Relaxed structures from a DFT study of a Si dangling bond (backed by two Si and one O) near the interface of Al2O3 on Si(001)

They can include metastable forms and reference structures, such as a clean host or a free molecule. Learned potentials proposed many of the starting structures, and made any amorphous part.

A reaction's end (Al54H5O93Si104, charge +1), relaxed in r2SCAN:
256
Lattice="10.8885 0 0 0 10.8885 0 0.0498 0.3116 31.9149" pbc="T T T"
O 1.458 4.241 0.024
O 4.033 7.085 0.105
Si 8.365 2.572 0.545
Si 0.24 5.288 0.521
Si 5.106 5.913 0.527
Si 6 10.425 0.49
Si 7.732 8.756 0.633
Si 10.692 0.43 0.679
Si 2.564 3.182 0.691
Si 3.041 8.248 0.707
Si 6.863 1.331 1.839
Si 1.382 6.955 1.803
Si 6.803 6.966 1.836
Si 9.565 4.157 1.869
Si 9.489 9.687 1.879
Si 1.429 1.543 1.952
Si 4.105 4.335 1.98
Si 4.309 9.671 1.996
Si 5.513 2.832 3.149
Si 2.839 0.149 3.229
Si 8.205 5.582 3.157
Si 0.032 8.306 3.169
Si 8.204 0.128 3.344
Si 0.005 2.848 3.318
Si 2.707 5.653 3.308
Si 5.54 8.26 3.37
Si 6.856 4.208 4.541
Si 1.415 9.665 4.547
Si 4.154 1.53 4.596
Si 1.382 4.239 4.639
Si 9.557 6.949 4.558
Si 9.565 1.491 4.679
Si 4.105 6.949 4.673
Si 6.879 9.634 4.704
Si 0.07 0.116 5.962
Si 5.488 0.15 5.986
Si 2.768 2.866 5.964
Si 8.192 2.881 5.977
Si 5.491 5.549 5.95
Si 0.02 5.605 5.969
Si 2.747 8.329 5.978
Si 8.245 8.275 6.01
Si 1.412 1.489 7.331
Si 4.13 4.213 7.328
Si 9.56 4.236 7.337
Si 6.848 6.912 7.334
Si 1.397 6.956 7.338
Si 4.112 9.675 7.341
Si 9.607 9.657 7.341
Si 6.849 1.51 7.352
Si 2.755 0.129 8.709
Si 8.235 0.135 8.689
Si 0.033 2.852 8.683
Si 5.475 2.866 8.702
Si 2.775 5.581 8.681
Si 8.21 5.578 8.711
Si 0.057 8.313 8.712
Si 5.485 8.295 8.682
Si 4.121 1.488 10.046
Si 1.404 4.215 10.033
Si 6.866 9.654 10.038
Si 9.572 1.496 10.084
Si 6.847 4.217 10.063
Si 4.138 6.929 10.063
Si 9.57 6.967 10.053
Si 1.397 9.662 10.095
Si 5.519 0.148 11.38
Si 2.746 2.832 11.391
Si 8.167 2.842 11.435
Si 0.045 5.599 11.376
Si 5.535 5.598 11.439
Si 2.766 8.277 11.421
Si 8.214 8.309 11.435
Si 0.032 0.131 11.47
Si 4.17 4.161 12.697
Si 9.531 4.269 12.705
Si 4.174 9.658 12.7
Si 1.403 1.505 12.813
Si 6.826 1.467 12.839
Si 1.391 6.916 12.785
Si 9.522 9.673 12.844
Si 6.897 6.958 12.852
Si 2.814 5.476 14.018
Si 10.831 2.921 14.055
Si 10.888 8.272 14.15
Si 5.541 8.4 14.142
Si 2.855 10.982 14.079
Si 5.432 2.831 14.18
Si 8.28 5.582 14.23
Si 8.145 11.019 14.271
Si 4.101 6.952 15.302
Si 1.42 4.164 15.367
Si 1.431 9.661 15.374
Si 9.508 1.615 15.516
Si 6.897 4.092 15.543
Si 4.082 1.458 15.595
Si 9.614 6.955 15.671
Si 6.761 9.7 15.742
Si 0.447 0.569 16.448
Si 5.886 5.968 16.395
Si 2.127 2.266 16.598
Si 0.51 5.802 16.74
Si 2.646 8.155 16.666
H 3.961 4.222 17.007
Si 8.032 8.156 17.017
Si 5.585 0.442 17.143
Si 8.028 2.664 17.089
O 6.898 6.903 17.235
O 1.566 7.009 17.18
O 6.972 1.382 17.548
H 4.17 4.326 17.721
O 3.599 8.738 17.811
H 0.086 0.285 17.862
O 0.388 5.036 18.169
O 2.162 2.372 18.253
O 8.548 8.772 18.398
O 8.409 3.327 18.482
O 5.183 0.388 18.776
Al 1.611 0.886 19.307
Al 0.955 3.664 19.277
O 1.516 10.062 19.27
Al 7.011 0.883 19.465
Al 3.767 8.266 19.467
O 8.775 0.612 19.627
O 2.389 4.692 19.646
O 5.235 4.857 19.614
O 5.494 7.663 19.555
O 0.321 2.058 19.709
Al 1.129 6.095 19.733
O 7.914 5.589 19.854
Al 6.25 6.158 20.015
O 2.26 7.496 19.99
Al 8.663 9.621 19.958
O 10.692 7.276 20.063
Al 7.764 3.758 20.16
O 6.603 2.366 20.278
O 6.93 10.149 20.333
Al 0.878 8.821 20.358
Al 4.395 0.208 20.464
O 0.091 4.784 20.507
O 2.864 1.071 20.556
Al 3.852 4.487 20.555
Al 9.84 1.554 20.674
Al 9.178 6.565 20.71
O 4.291 9.391 20.729
O 10.195 9.674 20.813
Al 6.048 8.699 20.982
O 8.132 8.083 21.086
O 9.118 3.1 21.208
O 4.138 3.08 21.59
O 6.109 6.646 21.753
O 5.282 0.755 21.891
Al 2.724 2.044 22.036
Al 5.86 2.534 22.046
O 6.944 4.084 22.019
O 3.437 5.562 21.992
O 10.626 0.931 22.097
O 1.399 9.246 22.123
O 1.493 3.326 22.192
Al 10.541 4.396 22.17
O 9.104 5.652 22.257
Al 10.643 10.032 22.539
O 6.241 9.15 22.739
Al 4.689 6.497 22.763
O 7.397 1.69 22.884
Al 8.23 8.441 22.883
Al 6.703 10.95 22.89
Al 8.361 3.135 22.983
Al 2.206 4.736 22.97
O 0.746 5.675 23.043
Al 7.26 5.575 23.093
O 10.019 8.32 23.194
O 8.383 10.222 23.232
O 4.005 7.973 23.295
O 2.119 1.081 23.366
Al 2.459 8.796 23.414
O 10.109 3.158 23.504
Al 0.34 1.717 23.658
O 5.313 2.747 23.937
O 5.511 5.567 23.973
Al 0.039 7.021 23.975
O 7.663 7.153 23.951
O 7.962 4.344 24.309
Al 5.012 9.219 24.265
O 10.732 10.834 24.286
O 2.99 4.103 24.387
O 5.8 10.856 24.496
O 1.491 7.889 24.597
O 3.263 9.887 24.598
Al 4.753 4.209 24.691
Al 9.107 10.484 24.848
Al 2.222 0.483 25.103
Al 5.123 1.449 25.077
O 1.04 2.033 25.406
O 10.264 6.162 25.36
Al 8.879 5.065 25.594
Al 7.392 7.678 25.644
O 5.71 8.309 25.644
O 3.496 1.622 25.708
O 8.542 9.047 25.698
Al 2.322 3.187 25.872
O 8.562 0.621 26.186
Al 1.98 8.414 26.253
O 7.722 6.098 26.438
O 1.5 10.211 26.426
O 4.477 4.346 26.467
O 1.857 4.939 26.506
O 5.906 2.045 26.555
O 9.877 4.226 26.814
O 3.469 7.447 26.764
Al 0.285 5.728 26.921
Al 3.389 5.708 27.069
Al 7.366 1.377 27.187
O 0.788 7.505 27.205
Al 5.192 8.117 27.419
Al 8.231 9.75 27.37
Al 4.726 2.863 27.664
O 7.253 8.285 27.683
Al 0.432 10.869 27.716
O 2.731 2.914 27.754
O 9.956 9.724 27.933
Al 9.687 2.977 28
O 7.976 2.648 28.188
Al 7.616 6.582 28.17
O 7.056 10.887 28.215
O 10.625 1.514 28.337
O 5.652 6.539 28.251
O 4.683 9.427 28.381
O 9.436 6.879 28.535
Al 10.632 8.133 28.499
O 0.528 5.21 28.681
O 4.434 1.351 28.755
Al 2.707 1.54 28.95
O 5.599 3.777 28.944
Al 1.917 4.19 28.934
O 3.316 5.287 28.852
O 1.804 10.936 28.925
Al 5.455 10.755 29.119
O 7.96 5.217 29.293
Al 5.006 5.4 29.413
Al 7.279 3.633 29.531
Al 9.815 5.4 29.621
O 9.918 3.509 29.69
O 1.653 2.674 29.918
O 0.559 8.579 29.897
Al 10.85 2.06 30.182
Al 1.406 9.939 30.371
O 5.702 10.923 30.837
O 0.394 0.419 31.031
O 5.531 5.549 31.031
O 7.532 3.155 31.153
O 10.298 6.012 31.165
H 8.202 8.689 31.164
H 3.441 2.871 31.534
O 2.631 9.613 31.493
O 9.781 1.974 31.883

A reaction's end (Al54H5O93Si104, charge +1), relaxed in HSE06:
256
Lattice="10.8885 0 0 0 10.8885 0 0.0498 0.3116 31.9149" pbc="T T T"
O 1.453 4.246 0.039
O 4.03 7.085 0.119
Si 0.235 5.289 0.53
Si 5.106 5.92 0.536
Si 5.999 10.424 0.506
Si 8.368 2.571 0.56
Si 10.69 0.437 0.699
Si 2.557 3.192 0.709
Si 3.035 8.243 0.717
Si 7.732 8.769 0.659
Si 6.863 1.333 1.848
Si 1.378 6.956 1.812
Si 6.8 6.975 1.846
Si 9.564 4.162 1.879
Si 9.488 9.698 1.903
Si 1.426 1.555 1.969
Si 4.107 4.343 1.987
Si 4.302 9.676 1.998
Si 2.843 0.16 3.235
Si 5.518 2.841 3.153
Si 8.206 5.594 3.162
Si 0.036 8.315 3.178
Si 0.006 2.861 3.329
Si 2.71 5.663 3.313
Si 8.204 0.142 3.357
Si 5.539 8.273 3.372
Si 6.86 4.221 4.541
Si 1.421 9.679 4.549
Si 4.159 1.543 4.598
Si 1.386 4.253 4.643
Si 9.559 6.96 4.561
Si 9.566 1.507 4.686
Si 4.107 6.965 4.673
Si 6.879 9.646 4.706
Si 5.498 5.569 5.941
Si 0.078 0.133 5.958
Si 5.494 0.167 5.985
Si 2.776 2.883 5.961
Si 8.198 2.9 5.977
Si 0.027 5.622 5.968
Si 2.754 8.346 5.977
Si 8.25 8.29 6.008
Si 1.421 1.508 7.323
Si 6.857 1.529 7.346
Si 4.141 4.237 7.314
Si 9.568 4.254 7.333
Si 6.853 6.929 7.327
Si 1.405 6.975 7.332
Si 4.12 9.694 7.337
Si 9.615 9.676 7.33
Si 2.765 0.152 8.698
Si 8.248 0.156 8.675
Si 0.046 2.873 8.674
Si 5.487 2.896 8.684
Si 2.79 5.605 8.666
Si 8.219 5.599 8.701
Si 0.066 8.337 8.698
Si 5.495 8.317 8.673
Si 4.135 1.522 10.02
Si 1.422 4.241 10.013
Si 9.579 6.991 10.033
Si 6.881 9.678 10.021
Si 9.585 1.517 10.07
Si 6.86 4.238 10.051
Si 4.146 6.955 10.052
Si 1.406 9.688 10.078
Si 5.54 0.192 11.343
Si 0.064 5.627 11.344
Si 2.764 2.859 11.369
Si 8.188 2.865 11.418
Si 5.551 5.628 11.418
Si 2.774 8.311 11.404
Si 8.229 8.332 11.417
Si 0.045 0.154 11.457
Si 4.195 9.711 12.65
Si 4.186 4.189 12.669
Si 9.56 4.3 12.672
Si 1.423 1.532 12.792
Si 6.847 1.492 12.82
Si 1.391 6.95 12.76
Si 6.917 6.981 12.829
Si 9.537 9.695 12.828
Si 10.857 2.952 14.025
Si 2.835 5.528 13.97
Si 5.473 2.879 14.148
Si 10.892 8.297 14.147
Si 5.544 8.449 14.07
Si 2.879 11.016 14.05
Si 8.304 5.588 14.185
Si 8.165 0.149 14.254
Si 4.161 6.99 15.21
Si 1.448 4.212 15.322
Si 1.469 9.681 15.348
Si 9.533 1.649 15.485
Si 6.899 4.187 15.502
Si 4.115 1.511 15.551
Si 9.599 6.963 15.653
Si 6.77 9.7 15.702
Si 0.504 0.62 16.386
Si 2.161 2.325 16.549
Si 5.743 5.919 16.53
Si 2.696 8.138 16.594
Si 0.526 5.831 16.704
Si 8.032 2.721 17.022
Si 7.961 8.101 17.003
Si 5.618 0.48 17.076
O 1.589 7.026 17.138
O 6.82 6.911 17.31
O 7.004 1.412 17.5
H 4.83 5.315 17.555
H 0.189 0.358 17.824
O 3.616 8.694 17.789
O 2.145 2.423 18.217
O 0.434 5.072 18.153
O 8.418 3.33 18.449
O 8.515 8.753 18.362
O 5.206 0.458 18.721
H 5.021 4.867 18.818
Al 0.981 3.674 19.241
Al 1.605 0.906 19.26
O 1.515 10.08 19.313
Al 7.045 0.92 19.392
Al 3.688 8.319 19.46
O 8.794 0.605 19.605
O 2.42 4.719 19.642
O 0.338 2.075 19.712
Al 1.11 6.109 19.685
O 5.394 7.634 19.726
O 5.207 4.893 19.782
O 7.913 5.549 19.867
Al 8.647 9.596 19.908
O 10.675 7.276 20.047
O 2.226 7.508 20.005
Al 7.84 3.721 20.138
O 6.618 2.386 20.247
Al 6.338 6.243 20.155
O 6.933 10.172 20.264
Al 4.406 0.331 20.383
Al 0.85 8.825 20.363
O 2.865 1.154 20.509
O 0.099 4.791 20.483
O 4.237 9.519 20.638
Al 9.867 1.522 20.659
Al 3.738 4.488 20.717
Al 9.197 6.536 20.713
O 10.152 9.646 20.815
Al 5.931 8.875 20.93
O 8.094 8.024 21.051
O 9.152 3.071 21.201
O 4.158 3.068 21.635
O 5.306 0.763 21.849
O 6.138 6.477 21.874
Al 2.705 2.044 22.039
O 6.976 4.031 22.046
O 10.615 0.894 22.096
Al 5.896 2.518 22.059
O 1.541 3.38 22.146
Al 10.564 4.377 22.148
O 3.421 5.569 22.1
O 1.361 9.224 22.137
O 9.116 5.619 22.251
Al 10.602 9.998 22.539
O 6.189 9.146 22.685
Al 8.196 8.391 22.845
O 7.418 1.663 22.888
Al 4.709 6.477 22.86
Al 6.693 10.941 22.887
Al 8.387 3.112 22.978
Al 2.177 4.735 23.058
Al 7.258 5.527 23.123
O 0.722 5.659 23.074
O 9.986 8.287 23.187
O 8.34 10.168 23.23
O 3.992 7.973 23.283
O 2.087 1.088 23.365
Al 2.431 8.777 23.418
O 10.143 3.127 23.482
Al 0.306 1.654 23.682
O 5.325 2.718 23.963
Al 10.898 7.007 23.993
O 7.643 7.132 23.952
O 5.497 5.534 24.075
O 7.997 4.314 24.318
Al 4.981 9.215 24.264
O 10.68 10.805 24.285
O 2.974 4.052 24.431
O 5.777 10.839 24.475
O 1.474 7.871 24.606
O 3.24 9.882 24.577
Al 4.738 4.157 24.737
Al 9.062 10.439 24.848
Al 2.212 0.464 25.112
Al 5.117 1.422 25.098
O 1.029 1.983 25.428
O 10.259 6.145 25.384
Al 8.881 5.048 25.614
Al 7.368 7.654 25.645
O 5.688 8.3 25.634
O 3.487 1.591 25.713
O 8.524 9.009 25.705
Al 2.31 3.142 25.91
O 8.512 0.572 26.184
Al 1.961 8.383 26.27
O 7.709 6.075 26.436
O 1.491 10.182 26.431
O 4.458 4.3 26.503
O 1.848 4.906 26.534
O 5.886 2.003 26.584
O 9.872 4.202 26.826
O 3.454 7.415 26.769
Al 0.277 5.704 26.945
Al 3.382 5.677 27.096
Al 7.352 1.345 27.213
O 0.777 7.48 27.223
Al 5.183 8.093 27.423
Al 8.212 9.725 27.369
Al 4.716 2.832 27.701
O 7.229 8.255 27.671
Al 0.421 10.843 27.729
O 2.718 2.878 27.773
O 9.939 9.702 27.918
Al 9.679 2.957 28.015
O 7.968 2.624 28.195
O 5.635 6.508 28.246
Al 7.604 6.555 28.166
O 7.048 10.855 28.235
O 10.61 1.49 28.346
O 4.683 9.405 28.381
O 9.423 6.857 28.533
Al 10.61 8.117 28.502
O 0.52 5.189 28.696
O 4.417 1.325 28.782
Al 1.905 4.167 28.949
O 3.31 5.255 28.871
O 1.787 10.917 28.936
Al 2.69 1.516 28.976
O 5.597 3.752 28.968
Al 5.446 10.725 29.141
O 7.955 5.196 29.286
Al 5.003 5.379 29.428
Al 7.281 3.613 29.545
Al 9.806 5.384 29.631
O 9.908 3.491 29.695
O 1.639 2.656 29.93
O 0.524 8.587 29.893
Al 10.838 2.044 30.2
Al 1.383 9.928 30.389
O 5.704 10.904 30.851
O 5.529 5.561 31.036
O 0.387 0.414 31.051
O 7.54 3.154 31.166
O 10.295 5.999 31.168
H 8.213 8.708 31.194
H 3.421 2.881 31.544
O 2.613 9.589 31.493
O 9.784 1.976 31.894

A reaction's end (Al54H5O93Si104, charge +1), relaxed in HSE06:
256
Lattice="10.8885 0 0 0 10.8885 0 0.0498 0.3116 31.9149" pbc="T T T"
O 1.434 4.225 0.078
O 4.014 7.081 0.131
Si 0.224 5.281 0.542
Si 5.093 5.915 0.535
Si 5.992 10.42 0.506
Si 8.363 2.572 0.552
Si 10.686 0.446 0.687
Si 2.545 3.175 0.728
Si 3.021 8.24 0.729
Si 7.722 8.759 0.666
Si 6.858 1.33 1.846
Si 1.368 6.948 1.824
Si 9.548 4.158 1.888
Si 6.786 6.968 1.854
Si 9.484 9.698 1.895
Si 1.412 1.543 1.986
Si 4.1 4.333 1.991
Si 4.295 9.669 2.006
Si 2.831 0.147 3.246
Si 5.509 2.831 3.158
Si 8.19 5.586 3.172
Si 0.023 8.31 3.182
Si 10.879 2.853 3.338
Si 2.702 5.652 3.321
Si 8.197 0.134 3.355
Si 5.528 8.264 3.382
Si 4.149 1.532 4.605
Si 6.847 4.208 4.553
Si 9.548 6.953 4.567
Si 1.409 9.665 4.56
Si 9.553 1.496 4.696
Si 1.375 4.242 4.651
Si 4.096 6.952 4.685
Si 6.872 9.638 4.711
Si 0.064 0.119 5.969
Si 5.484 0.154 5.993
Si 2.764 2.869 5.971
Si 8.184 2.886 5.989
Si 0.015 5.611 5.976
Si 5.484 5.552 5.957
Si 2.74 8.331 5.989
Si 8.239 8.279 6.016
Si 1.409 1.492 7.335
Si 4.125 4.216 7.332
Si 9.556 4.241 7.342
Si 6.843 6.915 7.337
Si 1.392 6.96 7.346
Si 4.109 9.679 7.346
Si 9.603 9.661 7.346
Si 6.843 1.513 7.359
Si 2.752 0.133 8.711
Si 8.233 0.14 8.691
Si 0.032 2.857 8.684
Si 5.471 2.872 8.704
Si 2.773 5.585 8.683
Si 8.207 5.584 8.713
Si 0.053 8.319 8.715
Si 5.483 8.3 8.683
Si 4.118 1.494 10.045
Si 1.403 4.219 10.031
Si 6.867 9.658 10.035
Si 9.572 1.501 10.084
Si 6.845 4.223 10.062
Si 4.136 6.935 10.062
Si 9.567 6.972 10.052
Si 1.396 9.669 10.095
Si 5.522 0.156 11.37
Si 2.744 2.837 11.388
Si 8.168 2.848 11.43
Si 0.047 5.604 11.368
Si 5.535 5.605 11.435
Si 2.765 8.283 11.418
Si 8.216 8.315 11.433
Si 0.034 0.137 11.469
Si 4.17 4.168 12.687
Si 9.536 4.275 12.695
Si 4.178 9.669 12.688
Si 1.405 1.511 12.813
Si 6.828 1.473 12.83
Si 1.39 6.922 12.777
Si 6.899 6.963 12.846
Si 9.525 9.679 12.839
Si 2.813 5.482 14.004
Si 10.834 2.929 14.05
Si 10.89 8.277 14.143
Si 5.544 8.412 14.125
Si 2.865 10.992 14.07
Si 5.435 2.839 14.164
Si 8.289 5.586 14.217
Si 8.149 11.026 14.259
Si 4.1 6.965 15.275
Si 1.423 4.173 15.359
Si 1.444 9.665 15.356
Si 9.511 1.621 15.504
Si 6.908 4.094 15.521
Si 4.092 1.47 15.583
Si 9.618 6.957 15.663
Si 6.768 9.707 15.726
Si 5.897 5.98 16.348
Si 0.462 0.579 16.417
Si 2.133 2.275 16.581
Si 0.515 5.806 16.739
Si 2.652 8.155 16.653
H 4.007 4.282 17.005
Si 8.031 8.158 17.003
Si 5.6 0.451 17.123
Si 8.029 2.668 17.077
O 1.566 7.017 17.149
O 6.888 6.913 17.205
O 6.983 1.385 17.529
H 4.243 4.373 17.716
H 0.113 0.29 17.834
O 3.597 8.719 17.809
O 2.148 2.372 18.235
O 0.409 5.048 18.173
O 8.542 8.768 18.385
O 8.397 3.331 18.47
O 5.198 0.393 18.752
Al 1.607 0.881 19.299
Al 0.97 3.656 19.272
O 1.494 10.06 19.276
Al 7.019 0.884 19.452
Al 3.754 8.259 19.467
O 8.778 0.604 19.62
O 5.236 4.842 19.635
O 5.474 7.64 19.585
O 0.324 2.054 19.702
O 2.397 4.682 19.657
Al 1.124 6.08 19.744
O 7.906 5.583 19.858
Al 8.657 9.615 19.948
Al 6.242 6.142 20.044
O 2.245 7.491 19.985
O 10.684 7.255 20.075
Al 7.758 3.752 20.153
O 6.603 2.359 20.271
O 6.928 10.147 20.313
Al 4.41 0.217 20.437
Al 0.866 8.81 20.359
O 2.877 1.075 20.529
O 0.109 4.756 20.511
Al 3.853 4.475 20.571
Al 9.841 1.552 20.663
Al 9.159 6.569 20.713
O 4.29 9.404 20.701
O 10.181 9.653 20.814
Al 6.039 8.714 20.968
O 8.114 8.079 21.08
O 9.109 3.092 21.194
O 4.139 3.067 21.599
O 6.115 6.614 21.777
O 5.284 0.75 21.875
Al 2.735 2.018 22.031
Al 5.864 2.523 22.043
O 6.945 4.071 22.02
O 3.434 5.546 22.007
O 10.625 0.918 22.079
O 1.385 9.226 22.123
O 1.5 3.289 22.223
Al 10.527 4.395 22.166
O 9.101 5.647 22.249
Al 10.636 10.023 22.535
O 6.231 9.145 22.726
Al 4.687 6.484 22.773
O 7.39 1.683 22.881
Al 8.22 8.434 22.88
Al 6.694 10.944 22.886
Al 8.354 3.129 22.971
Al 2.201 4.713 22.976
O 0.743 5.656 23.041
Al 7.253 5.567 23.094
O 10.008 8.31 23.194
O 8.369 10.213 23.231
O 2.124 1.04 23.345
O 4 7.969 23.282
Al 2.449 8.782 23.412
O 10.102 3.146 23.481
Al 0.354 1.719 23.624
O 5.312 2.739 23.941
O 7.657 7.147 23.949
O 5.507 5.558 23.985
Al 10.922 7.009 23.967
O 7.97 4.341 24.302
Al 5.001 9.208 24.262
O 10.723 10.834 24.272
O 2.989 4.112 24.405
O 5.778 10.847 24.48
O 1.486 7.872 24.592
O 3.246 9.858 24.61
Al 4.753 4.197 24.695
Al 9.104 10.473 24.841
Al 2.209 0.469 25.09
Al 5.119 1.439 25.075
O 1.05 2.029 25.373
O 10.276 6.144 25.356
Al 8.884 5.06 25.588
Al 7.39 7.674 25.642
O 5.707 8.306 25.639
O 3.49 1.603 25.687
O 8.543 9.036 25.689
Al 2.337 3.162 25.864
O 8.538 0.591 26.188
Al 1.981 8.409 26.243
O 7.732 6.096 26.432
O 1.494 10.206 26.43
O 4.487 4.335 26.469
O 5.898 2.023 26.561
O 1.862 4.906 26.553
O 9.874 4.218 26.812
O 3.468 7.437 26.76
Al 0.284 5.721 26.923
Al 3.405 5.699 27.068
Al 7.36 1.363 27.197
O 0.789 7.498 27.199
Al 5.199 8.112 27.418
Al 8.23 9.75 27.354
O 2.756 2.887 27.737
Al 4.736 2.857 27.675
O 7.255 8.278 27.664
Al 0.435 10.859 27.728
O 9.953 9.721 27.918
Al 9.685 2.974 28.001
O 7.977 2.638 28.186
O 5.659 6.533 28.248
Al 7.623 6.577 28.162
O 7.059 10.876 28.226
O 10.63 1.513 28.333
O 4.698 9.417 28.388
O 9.436 6.881 28.541
Al 10.629 8.134 28.486
O 0.521 5.209 28.68
O 4.443 1.346 28.774
O 3.328 5.274 28.842
Al 1.92 4.187 28.863
O 1.806 10.943 28.936
Al 2.716 1.54 28.954
O 5.612 3.774 28.95
Al 5.462 10.743 29.133
O 7.968 5.214 29.285
Al 5.014 5.396 29.414
Al 7.294 3.63 29.534
Al 9.819 5.4 29.624
O 9.913 3.504 29.687
O 1.66 2.694 29.889
O 0.547 8.608 29.877
Al 10.866 2.07 30.176
Al 1.399 9.948 30.382
O 5.703 10.906 30.852
O 0.403 0.441 31.044
O 5.516 5.565 31.034
O 7.537 3.165 31.161
O 10.3 5.997 31.174
H 8.2 8.69 31.203
O 2.598 9.598 31.518
H 3.395 2.847 31.563
O 9.782 1.985 31.894
